Relaxed structures from a DFT study of hexafluoroacetylacetone (enol) adsorbed on bare Cu2O(111)

They can include metastable forms and reference structures, such as a clean host or a free molecule. Learned potentials proposed many of the starting structures, and made any amorphous part.

A slab (C5Cu64F6H2O34), relaxed in r2SCAN+rVV10 with the first 48 atoms held:
111
Lattice="11.9648 0 0 -5.9824 10.3618 0 0 0 30" pbc="T T F"
O 3.5 1.739 5
O 9.482 1.739 5
O 0.509 6.92 5
O 6.491 6.92 5
Cu -1.04 2.603 5.627
Cu 4.942 2.603 5.627
Cu -4.031 7.784 5.627
Cu 1.951 7.784 5.627
Cu 3.378 0.077 5.687
Cu 9.361 0.077 5.687
Cu 2.124 2.662 5.716
Cu 8.107 2.662 5.716
Cu 0.387 5.258 5.687
Cu 6.369 5.258 5.687
Cu -0.867 7.843 5.716
Cu 5.116 7.843 5.716
O 0.505 3.472 6.111
O 6.487 3.472 6.111
O -2.486 8.653 6.111
O 3.496 8.653 6.111
Cu -2.011 4.684 6.224
Cu 3.971 4.684 6.224
Cu -5.002 9.865 6.224
Cu 0.98 9.865 6.224
O -0.15 0.395 7.472
O 5.833 0.395 7.472
O -3.141 5.576 7.472
O 2.841 5.576 7.472
Cu 0.05 3.676 7.914
Cu 6.032 3.676 7.914
Cu -2.941 8.857 7.914
Cu 3.041 8.857 7.914
Cu 1.334 1.229 8.211
Cu 4.325 1.218 8.158
Cu 7.316 1.229 8.211
Cu 10.307 1.218 8.158
Cu -1.658 6.41 8.211
Cu 1.334 6.399 8.158
Cu 4.325 6.41 8.211
Cu 7.316 6.399 8.158
Cu 2.772 3.872 8.253
Cu 8.754 3.872 8.253
Cu -0.219 9.053 8.253
Cu 5.763 9.053 8.253
O 2.842 2.11 8.836
O 8.824 2.11 8.836
O -0.149 7.291 8.836
O 5.833 7.291 8.836
O -0.309 3.666 9.734
O 5.767 3.874 9.746
O -3.22 9.081 9.737
O 2.801 8.951 9.754
Cu -1.723 4.719 10.313
Cu 4.198 4.697 10.319
Cu 1.299 9.909 10.276
Cu 1.183 4.528 10.426
Cu 7.268 4.768 10.37
Cu 2.735 7.212 10.399
Cu -3.181 7.365 10.429
Cu -1.707 9.94 10.377
Cu -0.27 1.968 10.499
Cu 5.813 2.159 10.452
Cu 4.294 9.75 10.522
Cu -4.718 9.872 10.506
Cu 8.753 1.805 10.656
Cu 2.907 2.205 10.66
Cu -0.217 7.022 10.662
Cu 5.818 7.187 10.665
O 5.789 0.408 11.035
O 2.642 5.477 11.033
O -3.194 5.635 11.036
O 11.718 0.277 11.283
Cu 8.946 4.364 12.435
Cu 0.166 9.566 12.447
Cu 3.005 0.364 12.478
O 8.65 1.371 12.465
O 3.007 2.242 12.493
O -0.311 6.672 12.488
O 5.923 7.093 12.503
Cu -4.499 8.13 12.535
Cu 3.585 5.293 12.676
Cu 1.273 2.778 12.817
Cu 10.146 2.351 12.924
Cu 7.359 2.592 12.941
Cu -0.479 4.871 12.869
Cu 4.237 7.689 12.936
Cu -1.604 7.899 12.898
Cu 2.603 9.954 12.944
Cu 0.445 0.084 13.024
Cu 4.578 3.055 12.961
Cu 6.011 5.319 12.978
Cu 1.232 7.521 13.028
O -3.023 9.002 13.398
O -0.349 3.192 13.501
O 6.121 3.663 13.668
O 2.711 8.303 13.663
C -3.367 9.441 14.777
C -4.816 9.925 14.804
H 6.446 9.143 15.1
O 3.552 0.001 15.15
F -3.986 7.177 15.24
F 10.501 0.554 15.253
H 3.067 0.852 15.362
C 0.924 0.821 15.462
O 1.746 1.732 15.62
F -1.926 7.734 15.623
C -3.19 8.186 15.661
C -0.482 1.014 16.076
F -0.742 2.276 16.363
F -3.499 8.453 16.927
F 11.404 0.293 17.208

A slab (C5Cu64F6H2O34), relaxed in r2SCAN+rVV10 with the first 48 atoms held:
111
Lattice="11.9648 0 0 -5.9824 10.3618 0 0 0 30" pbc="T T F"
O 3.5 1.739 5
O 9.482 1.739 5
O 0.509 6.92 5
O 6.491 6.92 5
Cu -1.04 2.603 5.627
Cu 4.942 2.603 5.627
Cu -4.031 7.784 5.627
Cu 1.951 7.784 5.627
Cu 3.378 0.077 5.687
Cu 9.361 0.077 5.687
Cu 2.124 2.662 5.716
Cu 8.107 2.662 5.716
Cu 0.387 5.258 5.687
Cu 6.369 5.258 5.687
Cu -0.867 7.843 5.716
Cu 5.116 7.843 5.716
O 0.505 3.472 6.111
O 6.487 3.472 6.111
O -2.486 8.653 6.111
O 3.496 8.653 6.111
Cu -2.011 4.684 6.224
Cu 3.971 4.684 6.224
Cu -5.002 9.865 6.224
Cu 0.98 9.865 6.224
O -0.15 0.395 7.472
O 5.833 0.395 7.472
O -3.141 5.576 7.472
O 2.841 5.576 7.472
Cu 0.05 3.676 7.914
Cu 6.032 3.676 7.914
Cu -2.941 8.857 7.914
Cu 3.041 8.857 7.914
Cu 1.334 1.229 8.211
Cu 4.325 1.218 8.158
Cu 7.316 1.229 8.211
Cu 10.307 1.218 8.158
Cu -1.658 6.41 8.211
Cu 1.334 6.399 8.158
Cu 4.325 6.41 8.211
Cu 7.316 6.399 8.158
Cu 2.772 3.872 8.253
Cu 8.754 3.872 8.253
Cu -0.219 9.053 8.253
Cu 5.763 9.053 8.253
O 2.842 2.11 8.836
O 8.824 2.11 8.836
O -0.149 7.291 8.836
O 5.833 7.291 8.836
O 5.754 3.78 9.746
O -0.2 3.91 9.742
O -3.306 8.864 9.733
O 2.799 9.049 9.748
Cu 4.259 4.752 10.278
Cu -4.718 9.911 10.316
Cu 1.217 9.852 10.308
Cu 5.703 2.033 10.373
Cu 1.275 4.783 10.435
Cu -1.806 9.713 10.422
Cu 4.29 9.964 10.375
Cu -0.144 2.215 10.48
Cu 7.266 4.567 10.487
Cu -1.678 4.707 10.535
Cu -3.264 7.166 10.487
Cu 2.823 7.341 10.478
Cu 2.81 1.83 10.656
Cu 8.954 2.08 10.664
Cu 5.751 7.004 10.66
Cu -0.135 7.404 10.66
O 5.649 0.295 11.006
O -0.189 0.472 11.048
O 2.784 5.603 11.1
O 8.727 5.453 11.214
O 2.766 1.477 12.48
O 9.154 2.07 12.498
Cu 3.253 4.389 12.477
Cu -0.161 5.612 12.507
O 5.623 6.608 12.478
O -0.081 7.511 12.484
Cu 5.977 9.588 12.464
Cu 6.697 0.34 12.59
Cu 1.46 2.714 12.845
Cu -1.293 3.103 12.755
Cu -1.821 7.985 12.825
Cu 9.104 0.274 12.933
Cu 4.34 2.33 12.943
Cu 7.431 2.659 12.862
Cu 5.679 4.816 12.906
Cu 4.321 7.853 12.887
Cu 1.51 8.356 12.863
Cu -3.472 10.06 12.903
Cu -2.927 5.218 13.025
Cu 7.118 7.549 12.995
O 5.826 3.137 13.542
O 0.236 3.965 13.526
O -3.401 8.4 13.602
O 3.069 8.951 13.559
O -2.738 4.997 14.859
C 0.058 4.336 14.97
F 2.383 4.844 15.047
O -0.16 5.697 14.997
H -1.133 5.826 15.042
F 8.06 2.174 15.43
C 9.657 3.937 15.506
F 1.792 2.817 15.569
C -1.021 3.531 15.598
C 1.422 4.111 15.645
H -0.756 2.666 16.188
C 8.582 3.138 16.237
F 7.575 3.917 16.623
F 1.382 4.452 16.926
F 9.066 2.505 17.314

A slab (C5Cu64F6H2O34), relaxed in r2SCAN+rVV10 with the first 48 atoms held:
111
Lattice="11.9648 0 0 -5.9824 10.3618 0 0 0 30" pbc="T T F"
O 3.5 1.739 5
O 9.482 1.739 5
O 0.509 6.92 5
O 6.491 6.92 5
Cu -1.04 2.603 5.627
Cu 4.942 2.603 5.627
Cu -4.031 7.784 5.627
Cu 1.951 7.784 5.627
Cu 3.378 0.077 5.687
Cu 9.361 0.077 5.687
Cu 2.124 2.662 5.716
Cu 8.107 2.662 5.716
Cu 0.387 5.258 5.687
Cu 6.369 5.258 5.687
Cu -0.867 7.843 5.716
Cu 5.116 7.843 5.716
O 0.505 3.472 6.111
O 6.487 3.472 6.111
O -2.486 8.653 6.111
O 3.496 8.653 6.111
Cu -2.011 4.684 6.224
Cu 3.971 4.684 6.224
Cu -5.002 9.865 6.224
Cu 0.98 9.865 6.224
O -0.15 0.395 7.472
O 5.833 0.395 7.472
O -3.141 5.576 7.472
O 2.841 5.576 7.472
Cu 0.05 3.676 7.914
Cu 6.032 3.676 7.914
Cu -2.941 8.857 7.914
Cu 3.041 8.857 7.914
Cu 1.334 1.229 8.211
Cu 4.325 1.218 8.158
Cu 7.316 1.229 8.211
Cu 10.307 1.218 8.158
Cu -1.658 6.41 8.211
Cu 1.334 6.399 8.158
Cu 4.325 6.41 8.211
Cu 7.316 6.399 8.158
Cu 2.772 3.872 8.253
Cu 8.754 3.872 8.253
Cu -0.219 9.053 8.253
Cu 5.763 9.053 8.253
O 2.842 2.11 8.836
O 8.824 2.11 8.836
O -0.149 7.291 8.836
O 5.833 7.291 8.836
O 5.715 3.928 9.732
O -3.236 8.903 9.748
O 2.678 9.115 9.717
O -0.175 3.669 9.762
Cu 1.255 4.693 10.346
Cu 7.31 4.686 10.325
Cu -1.754 9.891 10.283
Cu 5.695 2.217 10.437
Cu 4.222 4.827 10.359
Cu -3.145 7.174 10.412
Cu 2.688 7.41 10.443
Cu 1.205 10.014 10.398
Cu -0.198 1.952 10.46
Cu -1.648 4.519 10.483
Cu -4.715 9.74 10.472
Cu 4.217 9.848 10.453
Cu 2.841 1.829 10.658
Cu 8.6 2.147 10.654
Cu -0.197 7.079 10.666
Cu 5.63 7.271 10.659
O 5.657 0.481 11.035
O 2.695 5.66 11.021
O -3.111 5.449 11.083
O 11.748 0.236 11.163
O 2.938 1.452 12.481
O 8.444 2.27 12.487
Cu 2.677 4.476 12.479
O -0.178 6.789 12.501
O 5.401 7.283 12.489
Cu -0.605 9.678 12.503
Cu 10.222 2.788 12.585
Cu 7.774 5.514 12.643
Cu 8.413 0.454 12.801
Cu 0.024 4.999 12.818
Cu 3.886 8.306 12.751
Cu 1.442 2.392 12.941
Cu 6.904 3.179 12.916
Cu 7.1 7.854 12.926
Cu 1.136 8.027 12.876
Cu -3.095 10.022 12.926
Cu 11.486 0.242 12.989
Cu 4.19 2.704 12.975
Cu 5.373 5.506 12.983
Cu -1.76 7.615 12.98
O -0.107 3.254 13.442
O 2.428 9.135 13.432
O -3.275 8.359 13.6
O 5.392 3.839 13.66
H -0.451 3.164 14.395
O 11.36 0.643 14.784
F 5.032 8.404 15.259
O -1.536 3.325 15.475
C 10.489 0.343 15.658
F 7.823 4.108 15.748
C 9.614 2.61 16.084
C 4.498 9.248 16.16
C 9.61 1.214 16.276
F 3.275 8.807 16.465
C 8.459 3.417 16.716
H 8.88 0.799 16.954
F 7.546 2.656 17.333
F 5.253 9.166 17.27
F 8.93 4.3 17.602

A slab (C5Cu64F6H2O34), relaxed in r2SCAN+rVV10 with the first 48 atoms held:
111
Lattice="11.9648 0 0 -5.9824 10.3618 0 0 0 30" pbc="T T F"
O 3.5 1.739 5
O 9.482 1.739 5
O 0.509 6.92 5
O 6.491 6.92 5
Cu -1.04 2.603 5.627
Cu 4.942 2.603 5.627
Cu -4.031 7.784 5.627
Cu 1.951 7.784 5.627
Cu 3.378 0.077 5.687
Cu 9.361 0.077 5.687
Cu 2.124 2.662 5.716
Cu 8.107 2.662 5.716
Cu 0.387 5.258 5.687
Cu 6.369 5.258 5.687
Cu -0.867 7.843 5.716
Cu 5.116 7.843 5.716
O 0.505 3.472 6.111
O 6.487 3.472 6.111
O -2.486 8.653 6.111
O 3.496 8.653 6.111
Cu -2.011 4.684 6.224
Cu 3.971 4.684 6.224
Cu -5.002 9.865 6.224
Cu 0.98 9.865 6.224
O -0.15 0.395 7.472
O 5.833 0.395 7.472
O -3.141 5.576 7.472
O 2.841 5.576 7.472
Cu 0.05 3.676 7.914
Cu 6.032 3.676 7.914
Cu -2.941 8.857 7.914
Cu 3.041 8.857 7.914
Cu 1.334 1.229 8.211
Cu 4.325 1.218 8.158
Cu 7.316 1.229 8.211
Cu 10.307 1.218 8.158
Cu -1.658 6.41 8.211
Cu 1.334 6.399 8.158
Cu 4.325 6.41 8.211
Cu 7.316 6.399 8.158
Cu 2.772 3.872 8.253
Cu 8.754 3.872 8.253
Cu -0.219 9.053 8.253
Cu 5.763 9.053 8.253
O 2.842 2.11 8.836
O 8.824 2.11 8.836
O -0.149 7.291 8.836
O 5.833 7.291 8.836
O 5.714 3.899 9.737
O -3.293 8.948 9.74
O 2.711 9.101 9.726
O -0.176 3.663 9.754
Cu 1.262 4.707 10.301
Cu 7.309 4.676 10.301
Cu -1.784 9.91 10.258
Cu 5.69 2.187 10.444
Cu -1.649 4.534 10.447
Cu 4.225 4.792 10.382
Cu -3.179 7.211 10.382
Cu 2.705 7.382 10.415
Cu 1.219 9.992 10.374
Cu -0.195 1.96 10.497
Cu -4.767 9.762 10.523
Cu 4.23 9.877 10.473
Cu 2.813 1.847 10.664
Cu 8.67 2.16 10.659
Cu -0.221 7.018 10.662
Cu 5.63 7.271 10.656
O 5.668 0.441 11.023
O -3.115 5.477 11.029
O 2.714 5.648 11.029
O 11.722 0.269 11.274
Cu -0.634 9.585 12.434
O 2.896 1.466 12.487
O 8.52 2.225 12.492
Cu 2.51 4.434 12.468
O -0.222 6.674 12.496
O 5.409 7.273 12.489
Cu 7.812 5.473 12.611
Cu 8.457 0.385 12.699
Cu 3.845 8.23 12.698
Cu 10.272 2.721 12.807
Cu 7.135 7.835 12.85
Cu 1.085 7.924 12.844
Cu 4.189 2.715 12.903
Cu 6.969 3.139 12.892
Cu -0.018 4.878 12.872
Cu -3.091 10.029 12.892
Cu 1.37 2.381 12.957
Cu 5.423 5.483 12.95
Cu -1.78 7.55 12.962
Cu 11.134 0.135 13.054
O 2.377 9.06 13.361
O -0.108 3.202 13.536
O 5.443 3.804 13.593
O -3.266 8.364 13.571
O 4.993 10.093 14.904
H 5.663 8.411 15.153
F 9.782 2.013 15.53
F 3.401 5.55 15.495
O 5.42 7.53 15.521
F 7.926 0.887 15.574
C 3.984 10.014 15.665
C 9.193 0.927 16.024
C 4.238 7.65 16.093
C 3.54 8.812 16.251
C 3.707 6.313 16.563
H 2.614 8.8 16.807
F 4.616 5.657 17.286
F 2.601 6.456 17.297
F 9.133 1.053 17.361

A slab (C5Cu64F6H2O34), relaxed in r2SCAN+rVV10 with the first 48 atoms held:
111
Lattice="11.9648 0 0 -5.9824 10.3618 0 0 0 30" pbc="T T F"
O 3.5 1.739 5
O 9.482 1.739 5
O 0.509 6.92 5
O 6.491 6.92 5
Cu -1.04 2.603 5.627
Cu 4.942 2.603 5.627
Cu -4.031 7.784 5.627
Cu 1.951 7.784 5.627
Cu 3.378 0.077 5.687
Cu 9.361 0.077 5.687
Cu 2.124 2.662 5.716
Cu 8.107 2.662 5.716
Cu 0.387 5.258 5.687
Cu 6.369 5.258 5.687
Cu -0.867 7.843 5.716
Cu 5.116 7.843 5.716
O 0.505 3.472 6.111
O 6.487 3.472 6.111
O -2.486 8.653 6.111
O 3.496 8.653 6.111
Cu -2.011 4.684 6.224
Cu 3.971 4.684 6.224
Cu -5.002 9.865 6.224
Cu 0.98 9.865 6.224
O -0.15 0.395 7.472
O 5.833 0.395 7.472
O -3.141 5.576 7.472
O 2.841 5.576 7.472
Cu 0.05 3.676 7.914
Cu 6.032 3.676 7.914
Cu -2.941 8.857 7.914
Cu 3.041 8.857 7.914
Cu 1.334 1.229 8.211
Cu 4.325 1.218 8.158
Cu 7.316 1.229 8.211
Cu 10.307 1.218 8.158
Cu -1.658 6.41 8.211
Cu 1.334 6.399 8.158
Cu 4.325 6.41 8.211
Cu 7.316 6.399 8.158
Cu 2.772 3.872 8.253
Cu 8.754 3.872 8.253
Cu -0.219 9.053 8.253
Cu 5.763 9.053 8.253
O 2.842 2.11 8.836
O 8.824 2.11 8.836
O -0.149 7.291 8.836
O 5.833 7.291 8.836
O 5.693 3.872 9.736
O -3.265 8.941 9.741
O 2.701 9.101 9.731
O -0.185 3.685 9.751
Cu -1.759 9.915 10.248
Cu 1.255 4.724 10.299
Cu 7.281 4.666 10.302
Cu -1.666 4.542 10.447
Cu 4.215 4.79 10.378
Cu -3.179 7.204 10.383
Cu 2.7 7.388 10.427
Cu 1.221 9.982 10.403
Cu -0.193 1.978 10.48
Cu 5.684 2.166 10.462
Cu -4.746 9.759 10.49
Cu 4.219 9.865 10.483
Cu 2.796 1.826 10.659
Cu 8.683 2.179 10.661
Cu -0.26 7.021 10.655
Cu 5.638 7.245 10.662
O -3.145 5.469 11.024
O 2.709 5.655 11.034
O 5.685 0.425 11.071
O 11.735 0.267 11.21
Cu 2.504 4.41 12.448
O 2.844 1.42 12.477
O 8.531 2.277 12.494
O -0.292 6.688 12.484
O 5.401 7.213 12.495
Cu -0.747 9.584 12.457
Cu 7.798 5.474 12.619
Cu 8.467 0.448 12.707
Cu 3.877 8.222 12.695
Cu 10.276 2.779 12.826
Cu 1.015 7.913 12.843
Cu 4.143 2.66 12.901
Cu 6.948 3.135 12.885
Cu -0.033 4.904 12.877
Cu 5.396 5.423 12.946
Cu 7.086 7.8 12.95
Cu -3.156 9.995 12.931
Cu 11.276 0.181 12.996
Cu 1.348 2.38 12.958
Cu -1.844 7.541 13.001
O 2.349 9.068 13.381
O -0.1 3.241 13.555
O 5.4 3.745 13.586
O -3.314 8.344 13.645
H 2.435 9.1 14.411
O 4.639 10.198 14.691
F 1.233 0.394 15.252
O 2.29 8.974 15.865
C 4.981 10.28 15.91
C 0.322 0.632 16.222
F 0.13 1.956 16.273
C 2.967 9.228 16.876
C 4.235 9.831 16.986
F 0.86 0.244 17.379
H 4.648 9.956 17.974
F 2.009 7.49 18.159
C 2.27 8.804 18.188
F 1.106 9.454 18.314
F 2.999 9.052 19.286

A slab (C5Cu64F6H2O34), relaxed in r2SCAN+rVV10 with the first 48 atoms held:
111
Lattice="11.9648 0 0 -5.9824 10.3618 0 0 0 30" pbc="T T F"
O 3.5 1.739 5
O 9.482 1.739 5
O 0.509 6.92 5
O 6.491 6.92 5
Cu -1.04 2.603 5.627
Cu 4.942 2.603 5.627
Cu -4.031 7.784 5.627
Cu 1.951 7.784 5.627
Cu 3.378 0.077 5.687
Cu 9.361 0.077 5.687
Cu 2.124 2.662 5.716
Cu 8.107 2.662 5.716
Cu 0.387 5.258 5.687
Cu 6.369 5.258 5.687
Cu -0.867 7.843 5.716
Cu 5.116 7.843 5.716
O 0.505 3.472 6.111
O 6.487 3.472 6.111
O -2.486 8.653 6.111
O 3.496 8.653 6.111
Cu -2.011 4.684 6.224
Cu 3.971 4.684 6.224
Cu -5.002 9.865 6.224
Cu 0.98 9.865 6.224
O -0.15 0.395 7.472
O 5.833 0.395 7.472
O -3.141 5.576 7.472
O 2.841 5.576 7.472
Cu 0.05 3.676 7.914
Cu 6.032 3.676 7.914
Cu -2.941 8.857 7.914
Cu 3.041 8.857 7.914
Cu 1.334 1.229 8.211
Cu 4.325 1.218 8.158
Cu 7.316 1.229 8.211
Cu 10.307 1.218 8.158
Cu -1.658 6.41 8.211
Cu 1.334 6.399 8.158
Cu 4.325 6.41 8.211
Cu 7.316 6.399 8.158
Cu 2.772 3.872 8.253
Cu 8.754 3.872 8.253
Cu -0.219 9.053 8.253
Cu 5.763 9.053 8.253
O 2.842 2.11 8.836
O 8.824 2.11 8.836
O -0.149 7.291 8.836
O 5.833 7.291 8.836
O 5.697 3.873 9.737
O -3.265 8.941 9.74
O 2.709 9.099 9.734
O -0.187 3.68 9.751
Cu -1.758 9.915 10.246
Cu 1.254 4.72 10.296
Cu 7.285 4.67 10.299
Cu -1.666 4.541 10.448
Cu 4.217 4.789 10.376
Cu -3.178 7.204 10.383
Cu 2.706 7.386 10.433
Cu 1.227 9.98 10.404
Cu -0.193 1.973 10.483
Cu 5.687 2.166 10.459
Cu -4.747 9.756 10.491
Cu 4.224 9.864 10.491
Cu 2.793 1.822 10.662
Cu 8.684 2.182 10.659
Cu -0.236 7.023 10.654
Cu 5.634 7.237 10.661
O -3.142 5.471 11.028
O 2.709 5.649 11.032
O 5.689 0.425 11.066
O 11.739 0.264 11.222
Cu 2.516 4.384 12.431
Cu -0.735 9.578 12.45
O 2.842 1.4 12.479
O 8.531 2.285 12.492
O -0.243 6.689 12.481
O 5.4 7.193 12.496
Cu 7.795 5.446 12.621
Cu 8.481 0.456 12.703
Cu 3.893 8.218 12.717
Cu 10.276 2.784 12.82
Cu 1.049 7.927 12.845
Cu 4.141 2.637 12.911
Cu 6.942 3.123 12.894
Cu -0.012 4.902 12.865
Cu 7.092 7.777 12.93
Cu -3.155 9.973 12.924
Cu 11.319 0.162 13.017
Cu 1.346 2.36 12.96
Cu 5.392 5.404 12.95
Cu -1.808 7.523 12.977
O 2.376 9.084 13.393
O -0.098 3.24 13.541
O 5.393 3.726 13.596
O -3.292 8.305 13.602
H 2.435 9.162 14.423
O 4.676 10.204 14.712
F -4.629 9.929 15.522
F 0.644 1.594 15.809
O 2.224 9.178 15.873
C 5.031 10.216 15.931
C 0.479 0.325 16.215
C 2.913 9.381 16.887
C 4.238 9.845 17.003
F 0.815 0.257 17.504
H 4.658 9.923 17.992
F 1.772 7.78 18.2
C 2.161 9.062 18.199
F 1.064 9.826 18.29
F 2.896 9.267 19.301

A slab (C5Cu64F6H2O34), relaxed in r2SCAN+rVV10 with the first 48 atoms held:
111
Lattice="11.9648 0 0 -5.9824 10.3618 0 0 0 30" pbc="T T F"
O 3.5 1.739 5
O 9.482 1.739 5
O 0.509 6.92 5
O 6.491 6.92 5
Cu -1.04 2.603 5.627
Cu 4.942 2.603 5.627
Cu -4.031 7.784 5.627
Cu 1.951 7.784 5.627
Cu 3.378 0.077 5.687
Cu 9.361 0.077 5.687
Cu 2.124 2.662 5.716
Cu 8.107 2.662 5.716
Cu 0.387 5.258 5.687
Cu 6.369 5.258 5.687
Cu -0.867 7.843 5.716
Cu 5.116 7.843 5.716
O 0.505 3.472 6.111
O 6.487 3.472 6.111
O -2.486 8.653 6.111
O 3.496 8.653 6.111
Cu -2.011 4.684 6.224
Cu 3.971 4.684 6.224
Cu -5.002 9.865 6.224
Cu 0.98 9.865 6.224
O -0.15 0.395 7.472
O 5.833 0.395 7.472
O -3.141 5.576 7.472
O 2.841 5.576 7.472
Cu 0.05 3.676 7.914
Cu 6.032 3.676 7.914
Cu -2.941 8.857 7.914
Cu 3.041 8.857 7.914
Cu 1.334 1.229 8.211
Cu 4.325 1.218 8.158
Cu 7.316 1.229 8.211
Cu 10.307 1.218 8.158
Cu -1.658 6.41 8.211
Cu 1.334 6.399 8.158
Cu 4.325 6.41 8.211
Cu 7.316 6.399 8.158
Cu 2.772 3.872 8.253
Cu 8.754 3.872 8.253
Cu -0.219 9.053 8.253
Cu 5.763 9.053 8.253
O 2.842 2.11 8.836
O 8.824 2.11 8.836
O -0.149 7.291 8.836
O 5.833 7.291 8.836
O 2.641 8.879 9.736
O -3.166 9.206 9.731
O -0.181 3.799 9.763
O 5.799 3.815 9.76
Cu -1.676 4.743 10.331
Cu -4.781 9.895 10.332
Cu -0.277 2.054 10.387
Cu 7.285 4.765 10.35
Cu 2.741 7.156 10.441
Cu -3.143 7.473 10.4
Cu 4.136 9.754 10.387
Cu 1.325 4.627 10.484
Cu 4.333 4.665 10.518
Cu 1.229 9.83 10.508
Cu -1.664 9.997 10.501
Cu 5.833 2.138 10.568
Cu -0.357 7.154 10.64
Cu 8.788 1.996 10.659
Cu 2.947 2.237 10.664
Cu 6.021 7.26 10.651
O -3.17 5.7 10.905
O 11.59 0.303 10.998
O 2.819 5.47 11.229
O 5.813 0.426 11.299
Cu 1.227 7.946 12.392
Cu 0.65 0.636 12.55
O 8.826 1.837 12.492
O 3.03 2.434 12.499
O -0.465 7.05 12.465
O 6.22 7.292 12.477
Cu 8.926 4.778 12.557
Cu 8.785 0.035 12.699
Cu 4.548 7.954 12.715
Cu -0.452 5.242 12.83
Cu -1.822 8.252 12.762
Cu 1.336 3.019 12.926
Cu 4.634 3.206 12.938
Cu 6.288 5.503 12.934
Cu -4.426 8.516 12.875
Cu 2.987 0.671 12.988
Cu 10.335 2.776 12.956
Cu 7.437 2.911 13.019
Cu 2.317 5.658 13.013
Cu 0.07 10.167 13.04
O 2.899 8.615 13.217
O -0.207 3.632 13.62
O -2.999 9.354 13.589
O 6.11 3.888 13.702
H 2.672 8.451 14.146
O 1.855 6.536 14.625
O 0.573 9.193 14.595
C 1.037 6.402 15.58
C -0.045 8.654 15.559
F 4.671 0.305 15.662
F 1.817 4.157 15.727
C 0.157 7.37 16.072
C -1.075 9.522 16.308
C 1.066 5.067 16.35
F -0.158 4.564 16.535
F -2.234 8.885 16.495
H -0.445 7.088 16.926
F -0.584 9.836 17.523
F 1.607 5.275 17.567

A slab (C5Cu64F6H2O34), relaxed in r2SCAN+rVV10 with the first 48 atoms held:
111
Lattice="11.9648 0 0 -5.9824 10.3618 0 0 0 30" pbc="T T F"
O 3.5 1.739 5
O 9.482 1.739 5
O 0.509 6.92 5
O 6.491 6.92 5
Cu -1.04 2.603 5.627
Cu 4.942 2.603 5.627
Cu -4.031 7.784 5.627
Cu 1.951 7.784 5.627
Cu 3.378 0.077 5.687
Cu 9.361 0.077 5.687
Cu 2.124 2.662 5.716
Cu 8.107 2.662 5.716
Cu 0.387 5.258 5.687
Cu 6.369 5.258 5.687
Cu -0.867 7.843 5.716
Cu 5.116 7.843 5.716
O 0.505 3.472 6.111
O 6.487 3.472 6.111
O -2.486 8.653 6.111
O 3.496 8.653 6.111
Cu -2.011 4.684 6.224
Cu 3.971 4.684 6.224
Cu -5.002 9.865 6.224
Cu 0.98 9.865 6.224
O -0.15 0.395 7.472
O 5.833 0.395 7.472
O -3.141 5.576 7.472
O 2.841 5.576 7.472
Cu 0.05 3.676 7.914
Cu 6.032 3.676 7.914
Cu -2.941 8.857 7.914
Cu 3.041 8.857 7.914
Cu 1.334 1.229 8.211
Cu 4.325 1.218 8.158
Cu 7.316 1.229 8.211
Cu 10.307 1.218 8.158
Cu -1.658 6.41 8.211
Cu 1.334 6.399 8.158
Cu 4.325 6.41 8.211
Cu 7.316 6.399 8.158
Cu 2.772 3.872 8.253
Cu 8.754 3.872 8.253
Cu -0.219 9.053 8.253
Cu 5.763 9.053 8.253
O 2.842 2.11 8.836
O 8.824 2.11 8.836
O -0.149 7.291 8.836
O 5.833 7.291 8.836
O -0.304 3.737 9.739
O 5.826 4 9.728
O 2.747 8.956 9.748
O -3.156 9.059 9.75
Cu 4.215 4.699 10.322
Cu -4.738 9.876 10.283
Cu 1.286 9.956 10.316
Cu 5.867 2.287 10.446
Cu 2.696 7.213 10.389
Cu -1.667 9.979 10.376
Cu -0.283 2.046 10.48
Cu 1.183 4.567 10.465
Cu -1.705 4.679 10.504
Cu 7.34 4.807 10.453
Cu -3.098 7.36 10.488
Cu 4.237 9.802 10.467
Cu 8.761 1.986 10.66
Cu 3.029 2.173 10.66
Cu -0.12 7.174 10.668
Cu 6.013 7.466 10.664
O 5.798 0.533 11.009
O 2.67 5.473 11.048
O 11.714 0.319 11.11
O -3.129 5.646 11.189
Cu 0.989 0.486 12.523
O 8.69 1.868 12.491
O 3.251 2.324 12.488
Cu 3.834 5.937 12.472
O -0.036 7.005 12.5
O 6.264 7.754 12.489
Cu -0.223 5.136 12.593
Cu 0.257 9.965 12.6
Cu 7.349 3.126 12.717
Cu 10.281 2.745 12.82
Cu 1.521 2.898 12.776
Cu 4.666 3.461 12.817
Cu 8.709 0.064 12.876
Cu 6.18 5.971 12.932
Cu 1.507 7.915 12.94
Cu 4.529 8.237 12.901
Cu 3.315 0.56 13.019
Cu -2.912 5.362 13.006
Cu -1.376 8.177 12.96
Cu -4.128 8.566 12.993
O 6.141 4.267 13.445
O -0.095 3.448 13.582
O 2.954 8.775 13.573
O -2.616 9.257 13.69
O -2.696 5.238 14.846
C -0.225 3.808 15.037
O -0.04 5.17 15.142
H -0.939 5.568 15.138
F 2.136 3.599 15.288
F 7.49 2.555 15.435
C 9.33 4.075 15.456
F 0.941 1.809 15.579
C -1.524 3.314 15.565
C 0.96 3.143 15.759
H 10.423 2.387 16.12
C 8.049 3.578 16.132
F 7.145 4.543 16.243
F 0.917 3.386 17.064
F 8.302 3.096 17.361
